Relaxed structures: Fm-3m Na2Se(110) on Fm-3m CeO2(110)

2 cells of Na2Se(110) on 3 of CeO2(110), with [001] along [1-1-2]; the film is strained by −1.4% and −1.4% in the plane and +1.0% along its normal. The learned potential PET-MAD placed the film on the substrate, for up to three pairs of terminations. DFT then relaxed up to 6 Å on each side of the interface, with the rest of the substrate held and the rest of the film rigid, and the same atoms of each slab alone.

The strained slab of Fm-3m Na2Se(110) alone (32 Na and 16 Se atoms), relaxed in r2SCAN+rVV10:
48
Lattice="3.8341 5.4222 0 -7.6681 5.4222 0 0 0 30.24" pbc="T T F"
Se 0.288 4.785 6.75
Se -3.546 7.496 6.75
Na 1.311 2.166 6.753
Na 3.096 4.689 6.764
Na -2.523 4.877 6.754
Na -0.738 7.401 6.762
Se 0.288 0.72 9.063
Se -3.546 3.432 9.063
Na -0.655 3.451 9.11
Na 1.232 6.124 9.11
Na -4.491 6.163 9.11
Na -2.601 8.834 9.11
Na 1.238 2.067 11.514
Na -2.596 4.778 11.514
Se 0.288 4.789 11.514
Na 3.171 4.798 11.514
Se -3.546 7.5 11.514
Na -0.663 7.509 11.514
Se 0.288 0.722 13.919
Se -3.546 3.433 13.919
Na -0.663 3.443 13.919
Na 1.238 6.134 13.918
Na -4.497 6.154 13.919
Na -2.596 8.845 13.918
Na 1.238 2.067 16.322
Na -2.596 4.778 16.322
Se 0.288 4.789 16.323
Na 3.171 4.798 16.323
Se -3.546 7.5 16.323
Na -0.663 7.509 16.323
Se 0.288 0.722 18.727
Se -3.546 3.433 18.727
Na -0.663 3.443 18.727
Na 1.238 6.134 18.726
Na -4.497 6.154 18.727
Na -2.596 8.845 18.726
Na 1.226 2.053 21.114
Na -2.608 4.764 21.114
Na 3.18 4.81 21.113
Na -0.654 7.521 21.113
Se 0.287 4.789 21.194
Se -3.547 7.5 21.194
Se 0.289 0.717 23.475
Na -0.739 3.33 23.466
Se -3.545 3.428 23.475
Na -4.573 6.041 23.466
Na 1.312 6.234 23.474
Na -2.522 8.945 23.474
